Relaxed crystal structures

Hf3Rh3Sb2As (Imm2), relaxed in r2SCAN:
{"group": "Imm2", "cell": {"a": 4.378, "b": 13.134, "c": 6.205}, "sites": [["As", "2a", 0, 0, 0], ["Sb", "4d", 0, 0.3326, -0.0022], ["Hf", "2a", 0, 0, 0.5019], ["Hf", "4d", 0, 0.3367, 0.4975], ["Rh", "2b", 0, 0.5, 0.2544], ["Rh", "4d", 0, 0.1637, 0.2447]]}

Ti3Rh3Sb2As (Imm2), relaxed in r2SCAN:
{"group": "Imm2", "cell": {"a": 4.253, "b": 12.786, "c": 6.036}, "sites": [["As", "2a", 0, 0, 0], ["Sb", "4d", 0, 0.3325, 0.0014], ["Ti", "2a", 0, 0, 0.5037], ["Ti", "4d", 0, 0.3378, 0.5004], ["Rh", "2b", 0, 0.5, 0.2616], ["Rh", "4d", 0, 0.1612, 0.2443]]}

HfTiRh2Sb2 (I-42d), relaxed in r2SCAN:
{"group": "I-42d", "cell": {"a": 6.187, "c": 12.382}, "sites": [["Ti", "4a", 0, 0, 0], ["Hf", "4b", 0, 0, 0.5], ["Rh", "8d", 0.2427, 0.25, 0.125], ["Sb", "8c", 0, 0, 0.2501]]}

Ta4Rh5Sb5 (I-4), relaxed in r2SCAN:
{"group": "I-4", "cell": {"a": 9.672, "c": 6.177}, "sites": [["Ta", "8g", 0.1995, 0.4019, -0.0038], ["Sb", "2b", 0, 0, 0.5], ["Sb", "8g", 0.2154, 0.4102, 0.4927], ["Rh", "2c", 0, 0.5, 0.25], ["Rh", "8g", 0.2142, 0.8918, 0.2722]]}
